Relaxed structures from a DFT study of O at the Σ19 (116)[1-10] symmetric tilt grain boundary in bcc Mo

They can include metastable forms and reference structures, such as a clean host or a free molecule. Learned potentials proposed many of the starting structures, and made any amorphous part.

A periodic cell (Mo107O), relaxed in r2SCAN with the first 14 atoms held:
108
Lattice="4.4559 6.867 0 -4.4559 6.867 0 0 0 28.1963" pbc="T T T"
Mo 1.114 2.808 0.49
Mo -1.114 4.983 0.503
Mo 1.114 9.675 0.49
Mo -1.114 11.85 0.503
Mo -3.342 7.111 1.03
Mo 1.114 7.111 1.03
Mo -1.114 2.448 1.872
Mo -1.114 9.315 1.872
Mo -1.114 6.894 26.593
Mo 3.342 6.894 26.593
Mo 1.114 4.845 27.133
Mo 1.114 11.712 27.133
Mo -1.114 2.544 27.307
Mo -1.114 9.411 27.307
Mo 1.116 4.673 2.221
Mo 1.117 11.539 2.221
Mo -1.112 6.781 2.643
Mo 3.344 6.777 2.647
Mo 1.115 2.036 3.328
Mo 1.118 8.902 3.328
Mo -1.11 4.246 3.757
Mo -1.11 11.112 3.753
Mo -3.339 6.389 4.245
Mo 1.119 6.388 4.245
Mo -1.107 8.531 4.818
Mo 3.348 8.53 4.813
Mo 1.122 3.833 5.314
Mo 1.12 10.701 5.308
Mo -1.105 6.003 5.774
Mo 3.347 6.002 5.784
Mo -3.332 8.144 6.343
Mo 1.119 8.145 6.347
Mo -1.106 3.444 6.836
Mo -1.106 10.314 6.834
Mo -3.329 5.601 7.333
Mo 1.118 5.6 7.343
Mo -1.107 7.78 7.881
Mo 3.354 7.75 7.865
Mo 1.131 3.046 8.416
Mo 1.117 9.913 8.397
Mo -1.1 5.232 8.818
Mo 3.367 5.207 8.865
Mo -3.327 7.358 9.379
Mo 1.117 7.36 9.379
Mo -1.108 2.618 9.886
Mo -1.101 9.542 9.982
Mo 1.155 4.872 10.36
Mo 1.114 11.776 10.354
Mo -1.107 6.975 10.95
Mo 3.314 6.821 11.081
Mo 1.082 2.014 11.472
Mo 1.132 8.913 11.457
Mo -1.135 4.44 11.687
O 2.232 5.492 12.106
Mo 1.149 3.982 12.943
Mo 0.943 10.931 12.862
Mo -1.126 8.739 13.04
Mo -1.145 1.919 13.057
Mo -3.338 6.578 13.536
Mo 1.08 6.616 13.565
Mo -1.128 11.227 14.31
Mo -1.141 4.366 14.357
Mo 1.089 2.115 14.714
Mo 1.099 9.021 14.688
Mo -1.14 6.865 15.157
Mo 3.325 6.884 15.152
Mo 1.099 4.705 15.798
Mo 1.079 11.575 15.789
Mo -1.135 2.493 16.246
Mo -1.128 9.363 16.222
Mo -3.36 7.186 16.748
Mo 1.091 7.192 16.733
Mo -1.132 5.014 17.302
Mo -1.134 11.879 17.289
Mo 1.099 2.824 17.794
Mo 1.096 9.696 17.79
Mo -1.13 7.502 18.276
Mo 3.324 7.509 18.273
Mo -3.361 5.336 18.83
Mo 1.099 5.336 18.83
Mo -1.13 3.15 19.325
Mo -1.128 10.013 19.319
Mo -3.356 7.836 19.843
Mo 1.1 7.833 19.842
Mo -1.128 5.657 20.358
Mo 3.328 5.657 20.356
Mo 1.102 3.479 20.881
Mo 1.101 10.346 20.88
Mo -1.125 8.158 21.367
Mo 3.33 8.157 21.368
Mo -3.353 5.989 21.923
Mo 1.104 5.989 21.923
Mo -1.123 3.803 22.411
Mo -1.124 10.671 22.408
Mo -3.349 8.487 22.916
Mo 1.105 8.486 22.915
Mo 3.334 6.303 23.45
Mo -1.122 6.301 23.451
Mo 1.109 4.132 23.977
Mo 1.107 10.998 23.976
Mo -1.121 1.918 24.404
Mo -1.12 8.784 24.403
Mo -3.347 6.619 25.038
Mo 1.109 6.619 25.037
Mo -1.117 4.473 25.509
Mo -1.118 11.339 25.509
Mo 1.112 2.23 25.915
Mo 1.111 9.096 25.916

A periodic cell (Mo108O), relaxed in r2SCAN with the first 14 atoms held:
109
Lattice="4.4559 6.867 0 -4.4559 6.867 0 0 0 28.1963" pbc="T T T"
Mo 1.114 2.808 0.49
Mo -1.114 4.983 0.503
Mo 1.114 9.675 0.49
Mo -1.114 11.85 0.503
Mo -3.342 7.111 1.03
Mo 1.114 7.111 1.03
Mo -1.114 2.448 1.872
Mo -1.114 9.315 1.872
Mo -1.114 6.894 26.593
Mo 3.342 6.894 26.593
Mo 1.114 4.845 27.133
Mo 1.114 11.712 27.133
Mo -1.114 2.544 27.307
Mo -1.114 9.411 27.307
Mo 1.114 4.7 2.19
Mo 1.114 11.567 2.191
Mo -1.114 6.803 2.627
Mo 3.342 6.803 2.626
Mo 1.114 2.075 3.305
Mo 1.114 8.943 3.305
Mo -1.114 4.292 3.724
Mo -1.114 11.158 3.724
Mo -3.342 6.442 4.21
Mo 1.114 6.442 4.21
Mo -1.113 1.73 4.787
Mo -1.113 8.597 4.787
Mo 1.115 3.916 5.254
Mo 1.115 10.782 5.259
Mo -1.113 6.085 5.741
Mo 3.342 6.085 5.741
Mo -3.341 8.236 6.282
Mo 1.114 8.237 6.288
Mo -1.114 3.543 6.788
Mo -1.112 10.41 6.788
Mo -3.341 5.714 7.278
Mo 1.114 5.716 7.281
Mo -1.112 7.867 7.823
Mo 3.34 7.866 7.823
Mo 1.115 3.18 8.297
Mo 1.114 10.045 8.316
Mo -1.111 5.345 8.809
Mo 3.34 5.345 8.809
Mo -3.341 7.514 9.317
Mo 1.115 7.51 9.342
Mo -1.119 2.809 9.852
Mo -1.108 9.676 9.852
Mo 1.115 5.007 10.302
Mo 1.115 11.866 10.296
Mo -1.101 7.149 10.891
Mo 3.332 7.149 10.891
Mo 1.115 2.433 11.318
Mo 1.115 9.293 11.397
Mo -1.103 4.657 11.806
Mo -1.123 11.523 11.806
Mo -3.341 6.772 12.362
Mo 1.114 6.806 12.486
Mo -1.12 1.989 12.943
Mo -1.107 8.857 12.944
Mo 1.114 4.279 13.196
Mo 1.115 11.166 13.212
Mo -3.34 8.562 14.237
Mo -1.1 3.992 14.586
Mo 1.116 8.713 14.595
Mo -1.127 10.86 14.587
Mo -1.125 6.529 15.046
Mo 3.354 6.53 15.046
Mo 1.114 4.516 15.976
Mo 1.114 11.222 15.969
O 1.116 1.955 16.212
Mo -1.103 2.095 16.305
Mo -1.124 8.961 16.304
Mo 1.114 6.913 16.73
Mo -3.343 6.846 16.774
Mo -1.117 4.776 17.424
Mo -1.111 11.642 17.424
Mo 1.114 9.424 17.835
Mo 1.113 2.664 18.073
Mo -1.11 7.275 18.363
Mo 3.336 7.275 18.363
Mo 1.114 5.152 18.94
Mo 1.114 11.975 18.919
Mo -1.124 2.947 19.411
Mo -1.104 9.813 19.41
Mo -3.342 7.63 19.909
Mo 1.114 7.644 19.889
Mo -1.115 5.48 20.431
Mo 3.344 5.48 20.431
Mo 1.114 10.174 20.942
Mo 1.114 3.335 20.995
Mo -1.116 8.006 21.433
Mo 3.344 8.006 21.433
Mo -3.342 5.849 21.978
Mo 1.114 5.859 21.985
Mo -1.117 3.68 22.468
Mo -1.11 10.546 22.467
Mo -3.342 8.37 22.964
Mo 1.114 8.373 22.957
Mo -1.113 6.206 23.49
Mo 3.342 6.205 23.49
Mo 1.115 4.047 24.024
Mo 1.114 10.913 24.012
Mo -1.114 1.838 24.442
Mo -1.113 8.705 24.442
Mo -3.341 6.563 25.06
Mo 1.114 6.565 25.063
Mo -1.114 4.428 25.531
Mo -1.112 11.296 25.531
Mo 1.114 2.185 25.939
Mo 1.114 9.055 25.936

A periodic cell (Mo108O), relaxed in r2SCAN with the first 14 atoms held:
109
Lattice="4.4559 6.867 0 -4.4559 6.867 0 0 0 28.1963" pbc="T T T"
Mo 1.114 2.808 0.49
Mo -1.114 4.983 0.503
Mo 1.114 9.675 0.49
Mo -1.114 11.85 0.503
Mo -3.342 7.111 1.03
Mo 1.114 7.111 1.03
Mo -1.114 2.448 1.872
Mo -1.114 9.315 1.872
Mo -1.114 6.894 26.593
Mo 3.342 6.894 26.593
Mo 1.114 4.845 27.133
Mo 1.114 11.712 27.133
Mo -1.114 2.544 27.307
Mo -1.114 9.411 27.307
Mo 1.115 4.68 2.196
Mo 1.116 11.547 2.196
Mo -1.112 6.779 2.627
Mo 3.343 6.778 2.626
Mo 1.117 2.032 3.302
Mo 1.117 8.9 3.302
Mo -1.111 4.248 3.727
Mo -1.111 11.115 3.726
Mo -3.339 6.39 4.214
Mo 1.118 6.389 4.215
Mo -1.109 8.53 4.785
Mo 3.346 8.53 4.784
Mo 1.119 3.842 5.261
Mo 1.119 10.709 5.261
Mo -1.109 6.007 5.741
Mo 3.348 6.007 5.741
Mo -3.337 8.146 6.291
Mo 1.121 8.144 6.291
Mo -1.108 3.448 6.786
Mo -1.107 10.314 6.783
Mo -3.333 5.611 7.28
Mo 1.122 5.609 7.287
Mo -1.105 7.749 7.829
Mo 3.348 7.752 7.828
Mo 1.121 3.05 8.313
Mo 1.122 9.921 8.314
Mo -1.102 5.224 8.796
Mo 3.347 5.222 8.792
Mo -3.333 7.37 9.345
Mo 1.127 7.366 9.356
Mo -1.099 2.657 9.848
Mo -1.109 9.516 9.835
Mo 1.125 4.857 10.3
Mo 1.129 11.719 10.273
Mo -1.086 6.99 10.935
Mo 3.338 6.979 10.927
Mo 1.118 2.215 11.366
Mo 1.126 9.072 11.373
Mo -1.072 4.473 11.741
Mo -1.109 11.301 11.721
Mo -3.368 6.599 12.491
Mo 1.15 6.595 12.588
Mo -1.127 1.904 13.012
Mo -1.042 8.725 12.968
Mo 1.144 4.034 13.14
Mo 1.171 10.918 13.09
Mo -3.433 8.297 14.427
Mo -0.92 11.38 14.435
Mo -1.125 4.284 14.533
Mo 1.101 8.857 14.648
O 2.028 3.203 14.845
Mo -1.127 6.809 15.217
Mo 3.318 6.891 15.258
Mo 1.056 4.676 15.924
Mo 1.138 11.544 15.916
Mo -1.118 2.43 16.332
Mo -1.132 9.259 16.302
Mo 1.086 7.14 16.801
Mo -3.34 7.12 16.9
Mo -1.11 4.96 17.426
Mo -1.119 11.833 17.404
Mo 1.103 9.636 17.828
Mo 1.089 2.752 17.886
Mo -1.111 7.466 18.356
Mo 3.319 7.458 18.368
Mo -3.35 5.28 18.916
Mo 1.102 5.285 18.898
Mo -1.125 3.103 19.404
Mo -1.121 9.97 19.386
Mo -3.349 7.787 19.917
Mo 1.107 7.787 19.885
Mo -1.12 5.616 20.432
Mo 3.337 5.617 20.419
Mo 1.11 3.439 20.926
Mo 1.105 10.302 20.922
Mo -1.12 8.12 21.42
Mo 3.335 8.122 21.424
Mo -3.349 5.956 21.972
Mo 1.108 5.958 21.967
Mo -1.119 3.775 22.459
Mo -1.119 10.64 22.455
Mo -3.345 8.46 22.956
Mo 1.109 8.458 22.952
Mo -1.116 6.28 23.49
Mo 3.338 6.279 23.485
Mo 1.112 4.11 24.003
Mo 1.11 10.976 24.003
Mo -1.119 1.896 24.434
Mo -1.116 8.764 24.432
Mo -3.344 6.605 25.058
Mo 1.111 6.604 25.057
Mo -1.117 4.463 25.53
Mo -1.116 11.329 25.53
Mo 1.113 2.219 25.934
Mo 1.112 9.084 25.932

A slab (Mo107O), relaxed in r2SCAN with the first 14 atoms held:
108
Lattice="4.4559 6.867 0 -4.4559 6.867 0 0 0 39.98" pbc="T T F"
Mo -1.113 6.954 18.646
Mo 3.343 6.954 18.646
Mo 1.115 4.88 19.193
Mo 1.115 11.747 19.193
Mo -1.113 2.616 19.312
Mo -1.113 9.483 19.312
Mo 1.115 2.745 20.704
Mo -1.113 4.949 20.741
Mo 1.115 9.612 20.704
Mo -1.113 11.816 20.741
Mo -3.341 7.062 21.288
Mo 1.115 7.062 21.288
Mo -1.113 2.389 22.086
Mo -1.113 9.256 22.086
Mo -1.113 4.169 6.501
Mo -1.113 11.036 6.501
Mo 1.115 1.924 7
Mo 1.115 8.791 7
Mo -1.113 6.515 7.424
Mo 3.343 6.515 7.424
Mo 1.115 4.425 7.796
Mo 1.115 11.292 7.796
Mo -1.113 2.306 8.276
Mo -1.113 9.173 8.276
Mo -3.341 6.994 8.816
Mo 1.115 6.994 8.816
Mo -1.113 4.834 9.397
Mo -1.113 11.701 9.397
Mo 1.115 2.667 9.897
Mo 1.115 9.534 9.897
Mo -1.113 7.355 10.406
Mo 3.343 7.354 10.406
Mo -3.341 5.183 10.885
Mo 1.115 5.183 10.885
Mo -1.113 3.004 11.396
Mo -1.113 9.871 11.396
Mo -3.341 7.703 11.908
Mo 1.115 7.703 11.908
Mo -1.113 5.543 12.44
Mo 3.343 5.542 12.44
Mo 1.115 3.382 12.954
Mo 1.115 10.248 12.954
Mo -1.113 8.07 13.437
Mo 3.343 8.07 13.437
Mo -3.341 5.912 13.975
Mo 1.115 5.912 13.975
Mo -1.113 3.74 14.47
Mo -1.113 10.606 14.47
Mo -3.341 8.427 14.959
Mo 1.115 8.427 14.959
Mo -1.113 6.262 15.511
Mo 3.343 6.262 15.511
Mo 1.115 4.109 16.024
Mo 1.115 10.975 16.023
Mo -1.113 1.897 16.449
Mo -1.113 8.764 16.449
Mo -3.341 6.625 17.087
Mo 1.115 6.625 17.088
Mo -1.113 4.499 17.547
Mo -1.113 11.366 17.547
Mo 1.115 2.257 17.934
Mo 1.115 9.124 17.934
Mo 1.115 4.635 22.434
Mo 1.115 11.503 22.435
Mo -1.113 6.748 22.869
Mo 3.344 6.748 22.869
Mo 1.115 2.023 23.549
Mo 1.115 8.886 23.537
Mo -1.113 4.237 23.96
Mo -1.112 11.104 23.96
Mo -3.341 6.389 24.462
Mo 1.115 6.386 24.467
Mo -1.115 8.547 25.032
Mo 3.345 8.546 25.032
Mo 1.115 3.862 25.513
Mo 1.115 10.733 25.516
Mo -1.113 6.037 25.997
Mo 3.343 6.037 25.997
Mo 1.115 8.193 26.524
Mo -3.341 8.188 26.558
Mo -1.112 3.505 27.028
Mo -1.113 10.372 27.028
Mo -3.341 5.661 27.54
Mo 1.115 5.666 27.562
Mo -1.115 7.826 28.078
Mo 3.346 7.826 28.078
Mo 1.115 3.136 28.591
Mo 1.115 9.996 28.581
Mo -1.106 5.311 29.071
Mo 3.336 5.311 29.071
Mo 1.115 7.488 29.539
Mo -3.341 7.464 29.625
Mo -1.124 2.78 30.085
Mo -1.101 9.647 30.085
Mo 1.115 11.807 30.593
Mo 1.115 4.979 30.661
Mo -1.103 7.115 31.192
Mo 3.334 7.115 31.192
Mo 1.115 2.466 31.622
Mo 1.115 9.223 31.682
Mo -1.172 4.497 32.115
Mo -1.053 11.364 32.115
Mo 1.115 6.767 32.481
Mo -3.34 6.674 32.661
Mo -0.943 2.162 33.044
Mo -1.282 9.029 33.044
Mo 1.115 11.021 33.449
O -3.34 8.501 33.617

A slab (Mo107O), relaxed in r2SCAN with the first 14 atoms held:
108
Lattice="4.4559 6.867 0 -4.4559 6.867 0 0 0 39.98" pbc="T T F"
Mo -1.113 6.954 18.646
Mo 3.343 6.954 18.646
Mo 1.115 4.88 19.193
Mo 1.115 11.747 19.193
Mo -1.113 2.616 19.312
Mo -1.113 9.483 19.312
Mo 1.115 2.745 20.704
Mo -1.113 4.949 20.741
Mo 1.115 9.612 20.704
Mo -1.113 11.816 20.741
Mo -3.341 7.062 21.288
Mo 1.115 7.062 21.288
Mo -1.113 2.389 22.086
Mo -1.113 9.256 22.086
Mo -1.113 4.169 6.5
Mo -1.113 11.036 6.5
Mo 1.115 1.925 6.999
Mo 1.115 8.792 6.999
Mo -1.113 6.515 7.423
Mo 3.343 6.515 7.423
Mo 1.115 4.425 7.795
Mo 1.115 11.292 7.795
Mo -1.113 2.307 8.275
Mo -1.113 9.174 8.275
Mo -3.341 6.994 8.815
Mo 1.115 6.994 8.815
Mo -1.113 4.835 9.397
Mo -1.113 11.702 9.397
Mo 1.115 2.667 9.897
Mo 1.115 9.534 9.897
Mo -1.113 7.355 10.406
Mo 3.343 7.355 10.406
Mo -3.341 5.183 10.884
Mo 1.115 5.183 10.884
Mo -1.113 3.005 11.396
Mo -1.113 9.872 11.396
Mo -3.341 7.704 11.907
Mo 1.115 7.704 11.907
Mo -1.113 5.543 12.44
Mo 3.343 5.543 12.44
Mo 1.115 3.382 12.954
Mo 1.115 10.249 12.954
Mo -1.113 8.071 13.436
Mo 3.343 8.071 13.436
Mo -3.341 5.913 13.974
Mo 1.115 5.913 13.975
Mo -1.113 3.74 14.47
Mo -1.113 10.607 14.47
Mo -3.341 8.427 14.959
Mo 1.115 8.427 14.959
Mo -1.113 6.262 15.51
Mo 3.343 6.262 15.511
Mo 1.115 4.109 16.023
Mo 1.115 10.976 16.023
Mo -1.113 1.897 16.448
Mo -1.113 8.764 16.449
Mo -3.341 6.626 17.087
Mo 1.115 6.625 17.088
Mo -1.113 4.499 17.547
Mo -1.113 11.366 17.547
Mo 1.115 2.257 17.934
Mo 1.115 9.124 17.934
Mo 1.116 4.636 22.435
Mo 1.116 11.504 22.435
Mo -1.111 6.749 22.87
Mo 3.343 6.749 22.869
Mo 1.116 2.025 23.548
Mo 1.116 8.891 23.54
Mo -1.112 4.239 23.957
Mo -1.111 11.107 23.96
Mo -3.34 6.391 24.466
Mo 1.116 6.388 24.465
Mo -1.112 8.553 25.028
Mo 3.346 8.55 25.033
Mo 1.118 3.866 25.514
Mo 1.115 10.736 25.519
Mo -1.11 6.044 25.993
Mo 3.346 6.043 25.996
Mo 1.116 8.201 26.529
Mo -3.337 8.194 26.551
Mo -1.112 3.506 27.021
Mo -1.113 10.377 27.033
Mo -3.341 5.667 27.555
Mo 1.118 5.673 27.559
Mo -1.115 7.833 28.064
Mo 3.35 7.83 28.078
Mo 1.12 3.141 28.59
Mo 1.118 9.998 28.593
Mo -1.098 5.321 29.064
Mo 3.345 5.321 29.082
Mo 1.123 7.489 29.541
Mo -3.338 7.487 29.601
Mo -1.106 2.793 30.066
Mo -1.116 9.661 30.096
Mo 1.118 11.829 30.625
Mo 1.126 4.971 30.662
Mo -1.095 7.104 31.155
Mo 3.34 7.143 31.191
Mo 1.133 2.409 31.68
Mo 1.12 9.258 31.678
Mo -1.091 4.507 32.11
Mo -1.103 11.441 32.129
Mo 1.048 6.731 32.467
Mo -3.258 6.621 32.561
Mo -1.034 2.194 32.996
Mo -1.197 9.035 33.057
Mo 1.054 11.07 33.492
O -0.77 10.636 34.166

A slab (Mo108O), relaxed in r2SCAN with the first 14 atoms held:
109
Lattice="4.4559 6.867 0 -4.4559 6.867 0 0 0 39.98" pbc="T T F"
Mo -1.113 6.954 18.646
Mo 3.343 6.954 18.646
Mo 1.115 4.88 19.193
Mo 1.115 11.747 19.193
Mo -1.113 2.616 19.312
Mo -1.113 9.483 19.312
Mo 1.115 2.745 20.704
Mo -1.113 4.949 20.741
Mo 1.115 9.612 20.704
Mo -1.113 11.816 20.741
Mo -3.341 7.062 21.288
Mo 1.115 7.062 21.288
Mo -1.113 2.389 22.086
Mo -1.113 9.256 22.086
Mo -1.112 4.171 6.501
Mo -1.112 11.038 6.501
Mo 1.116 1.926 6.999
Mo 1.116 8.793 6.999
Mo -1.112 6.517 7.424
Mo 3.344 6.517 7.424
Mo 1.116 4.427 7.796
Mo 1.116 11.294 7.796
Mo -1.112 2.309 8.276
Mo -1.112 9.176 8.276
Mo -3.34 6.996 8.816
Mo 1.116 6.996 8.816
Mo -1.112 4.837 9.397
Mo -1.112 11.703 9.397
Mo 1.116 2.669 9.897
Mo 1.116 9.536 9.897
Mo -1.112 7.356 10.406
Mo 3.344 7.356 10.406
Mo -3.34 5.185 10.884
Mo 1.116 5.184 10.884
Mo -1.112 3.006 11.396
Mo -1.112 9.873 11.396
Mo -3.34 7.705 11.908
Mo 1.116 7.705 11.908
Mo -1.112 5.544 12.44
Mo 3.344 5.544 12.44
Mo 1.115 3.383 12.954
Mo 1.115 10.25 12.954
Mo -1.112 8.072 13.437
Mo 3.343 8.072 13.437
Mo -3.34 5.914 13.975
Mo 1.115 5.914 13.975
Mo -1.113 3.741 14.47
Mo -1.112 10.608 14.47
Mo -3.34 8.428 14.959
Mo 1.115 8.428 14.959
Mo -1.113 6.263 15.511
Mo 3.343 6.263 15.511
Mo 1.115 4.109 16.024
Mo 1.115 10.976 16.024
Mo -1.112 1.898 16.449
Mo -1.113 8.765 16.449
Mo -3.341 6.626 17.088
Mo 1.115 6.626 17.088
Mo -1.113 4.5 17.548
Mo -1.113 11.367 17.548
Mo 1.115 2.257 17.933
Mo 1.115 9.124 17.934
Mo 1.115 4.637 22.431
Mo 1.115 11.503 22.431
Mo -1.113 6.748 22.871
Mo 3.343 6.748 22.871
Mo 1.115 2.023 23.544
Mo 1.115 8.887 23.543
Mo -1.114 4.237 23.961
Mo -1.112 11.104 23.961
Mo -3.341 6.388 24.461
Mo 1.115 6.386 24.462
Mo -1.112 8.547 25.034
Mo 3.342 8.547 25.034
Mo 1.115 3.864 25.507
Mo 1.115 10.733 25.51
Mo -1.111 6.037 26.001
Mo 3.341 6.037 26.001
Mo -3.341 8.191 26.543
Mo 1.115 8.195 26.54
Mo -1.11 3.501 27.033
Mo -1.116 10.368 27.033
Mo -3.341 5.661 27.542
Mo 1.115 5.671 27.556
Mo -1.115 7.821 28.076
Mo 3.345 7.821 28.076
Mo 1.115 3.133 28.571
Mo 1.115 9.986 28.579
Mo -1.114 5.312 29.086
Mo 3.344 5.312 29.086
Mo -3.341 7.481 29.567
Mo 1.115 7.47 29.57
Mo -1.121 2.772 30.101
Mo -1.105 9.638 30.101
Mo 1.115 4.938 30.637
Mo 1.115 11.83 30.592
Mo -1.099 7.102 31.177
Mo 3.329 7.102 31.177
Mo 1.115 2.359 31.652
Mo 1.115 9.257 31.672
Mo -1.112 4.531 32.129
Mo -1.114 11.398 32.129
Mo -3.341 6.626 32.529
Mo 1.115 6.684 32.633
Mo -1.016 2.275 33.073
Mo -1.21 9.142 33.074
Mo 1.114 10.962 33.451
Mo 1.114 4.142 33.599
O 1.115 5.869 34.4

A slab (Mo108O), relaxed in r2SCAN with the first 14 atoms held:
109
Lattice="4.4559 6.867 0 -4.4559 6.867 0 0 0 39.98" pbc="T T F"
Mo -1.113 6.954 18.646
Mo 3.343 6.954 18.646
Mo 1.115 4.88 19.193
Mo 1.115 11.747 19.193
Mo -1.113 2.616 19.312
Mo -1.113 9.483 19.312
Mo 1.115 2.745 20.704
Mo -1.113 4.949 20.741
Mo 1.115 9.612 20.704
Mo -1.113 11.816 20.741
Mo -3.341 7.062 21.288
Mo 1.115 7.062 21.288
Mo -1.113 2.389 22.086
Mo -1.113 9.256 22.086
Mo -1.119 4.181 6.5
Mo -1.119 11.048 6.5
Mo 1.109 1.936 6.998
Mo 1.109 8.803 6.998
Mo -1.119 6.527 7.423
Mo 3.337 6.527 7.423
Mo 1.109 4.437 7.795
Mo 1.109 11.304 7.795
Mo -1.118 2.318 8.275
Mo -1.118 9.185 8.275
Mo -3.346 7.005 8.815
Mo 1.11 7.005 8.815
Mo -1.118 4.846 9.396
Mo -1.118 11.712 9.396
Mo 1.11 2.678 9.896
Mo 1.11 9.545 9.896
Mo -1.118 7.365 10.405
Mo 3.338 7.365 10.405
Mo -3.346 5.193 10.884
Mo 1.11 5.193 10.883
Mo -1.118 3.014 11.395
Mo -1.118 9.881 11.395
Mo -3.345 7.713 11.907
Mo 1.111 7.713 11.907
Mo -1.117 5.551 12.44
Mo 3.339 5.551 12.44
Mo 1.111 3.39 12.953
Mo 1.111 10.257 12.953
Mo -1.117 8.078 13.436
Mo 3.339 8.078 13.436
Mo -3.344 5.92 13.974
Mo 1.112 5.92 13.974
Mo -1.116 3.746 14.469
Mo -1.116 10.613 14.469
Mo -3.344 8.433 14.958
Mo 1.112 8.434 14.958
Mo -1.116 6.268 15.511
Mo 3.34 6.268 15.511
Mo 1.113 4.114 16.023
Mo 1.113 10.981 16.023
Mo -1.115 1.902 16.448
Mo -1.115 8.769 16.448
Mo -3.342 6.629 17.087
Mo 1.113 6.629 17.088
Mo -1.114 4.502 17.547
Mo -1.114 11.369 17.548
Mo 1.114 2.26 17.933
Mo 1.114 9.127 17.933
Mo 1.116 4.636 22.432
Mo 1.115 11.504 22.431
Mo -1.112 6.748 22.875
Mo 3.343 6.748 22.874
Mo 1.115 2.021 23.544
Mo 1.115 8.888 23.544
Mo -1.113 4.236 23.957
Mo -1.113 11.102 23.96
Mo -3.34 6.385 24.459
Mo 1.116 6.385 24.462
Mo -1.113 8.545 25.032
Mo 3.345 8.544 25.033
Mo 1.118 3.862 25.511
Mo 1.114 10.728 25.511
Mo -1.111 6.034 26.003
Mo 3.344 6.034 26.002
Mo -3.341 8.192 26.542
Mo 1.116 8.191 26.544
Mo -1.112 3.504 27.023
Mo -1.112 10.367 27.036
Mo -3.34 5.663 27.538
Mo 1.117 5.665 27.549
Mo -1.11 7.819 28.075
Mo 3.343 7.818 28.078
Mo 1.117 3.122 28.586
Mo 1.115 9.988 28.587
Mo -1.105 5.3 29.095
Mo 3.34 5.302 29.091
Mo -3.339 7.463 29.559
Mo 1.115 7.471 29.578
Mo -1.123 2.786 30.061
Mo -1.1 9.635 30.109
Mo 1.108 4.961 30.622
Mo 1.123 11.832 30.581
Mo -1.099 7.101 31.169
Mo 3.339 7.125 31.161
Mo 1.11 2.407 31.65
Mo 1.131 9.281 31.722
Mo -1.088 11.44 32.121
Mo -1.134 4.535 32.184
Mo -3.311 6.644 32.526
Mo 1.102 6.644 32.551
Mo -1.085 2.138 32.987
Mo -1.209 9.027 33.177
Mo 1.092 11.111 33.456
Mo 1.218 4.084 33.551
O -2.138 9.787 34.661

A slab (Mo108O), relaxed in r2SCAN with the first 14 atoms held:
109
Lattice="4.4559 6.867 0 -4.4559 6.867 0 0 0 39.98" pbc="T T F"
Mo -1.113 6.954 18.646
Mo 3.343 6.954 18.646
Mo 1.115 4.88 19.193
Mo 1.115 11.747 19.193
Mo -1.113 2.616 19.312
Mo -1.113 9.483 19.312
Mo 1.115 2.745 20.704
Mo -1.113 4.949 20.741
Mo 1.115 9.612 20.704
Mo -1.113 11.816 20.741
Mo -3.341 7.062 21.288
Mo 1.115 7.062 21.288
Mo -1.113 2.389 22.086
Mo -1.113 9.256 22.086
O 2.322 7.528 5.794
Mo -1.129 4.184 6.534
Mo -1.06 10.933 6.514
Mo 1.253 8.693 6.872
Mo 1.14 1.97 7.015
Mo 3.233 6.57 7.198
Mo -1.097 6.509 7.429
Mo 1.139 4.428 7.818
Mo 1.091 11.329 7.812
Mo -1.094 2.357 8.328
Mo -1.127 9.158 8.28
Mo -3.362 6.998 8.8
Mo 1.116 6.991 8.836
Mo -1.112 4.857 9.401
Mo -1.111 11.682 9.408
Mo 1.12 2.679 9.919
Mo 1.118 9.526 9.872
Mo 3.346 7.336 10.366
Mo -1.122 7.359 10.417
Mo -3.348 5.182 10.881
Mo 1.114 5.175 10.898
Mo -1.118 3.004 11.401
Mo -1.111 9.872 11.394
Mo -3.342 7.702 11.903
Mo 1.114 7.701 11.91
Mo -1.115 5.543 12.435
Mo 3.345 5.544 12.444
Mo 1.113 10.247 12.945
Mo 1.117 3.385 12.959
Mo -1.113 8.068 13.446
Mo 3.341 8.071 13.425
Mo -3.344 5.913 13.975
Mo 1.116 5.913 13.977
Mo -1.116 3.74 14.473
Mo -1.112 10.604 14.468
Mo -3.344 8.426 14.961
Mo 1.116 8.428 14.962
Mo -1.113 6.262 15.508
Mo 3.342 6.261 15.512
Mo 1.115 4.108 16.026
Mo 1.115 10.975 16.022
Mo -1.113 1.897 16.446
Mo -1.112 8.764 16.452
Mo -3.341 6.625 17.087
Mo 1.115 6.625 17.088
Mo -1.113 4.499 17.548
Mo -1.113 11.367 17.546
Mo 1.115 2.256 17.934
Mo 1.115 9.124 17.934
Mo 1.115 4.636 22.433
Mo 1.115 11.503 22.432
Mo -1.113 6.748 22.876
Mo 3.343 6.748 22.876
Mo 1.115 2.021 23.544
Mo 1.115 8.888 23.544
Mo -1.113 4.237 23.96
Mo -1.113 11.104 23.961
Mo -3.341 6.386 24.46
Mo 1.115 6.386 24.46
Mo -1.113 8.546 25.034
Mo 3.342 8.546 25.034
Mo 1.114 3.864 25.513
Mo 1.114 10.731 25.513
Mo -1.114 6.036 26.004
Mo 3.342 6.035 26.004
Mo -3.342 8.193 26.546
Mo 1.114 8.193 26.546
Mo -1.114 3.506 27.029
Mo -1.114 10.373 27.029
Mo -3.342 5.667 27.539
Mo 1.114 5.667 27.539
Mo -1.114 7.827 28.077
Mo 3.342 7.827 28.077
Mo 1.114 3.128 28.585
Mo 1.114 9.995 28.585
Mo -1.114 5.307 29.097
Mo 3.342 5.307 29.097
Mo -3.342 7.478 29.575
Mo 1.114 7.478 29.575
Mo -1.114 2.79 30.085
Mo -1.114 9.657 30.085
Mo 1.114 4.958 30.584
Mo 1.114 11.825 30.584
Mo -1.114 7.117 31.167
Mo 3.342 7.117 31.167
Mo 1.114 2.429 31.706
Mo 1.114 9.296 31.706
Mo -1.114 4.549 32.186
Mo -1.114 11.416 32.186
Mo -3.342 6.638 32.557
Mo 1.114 6.637 32.558
Mo -1.114 2.054 32.984
Mo -1.114 8.921 32.984
Mo 1.114 4.292 33.481
Mo 1.114 11.159 33.481
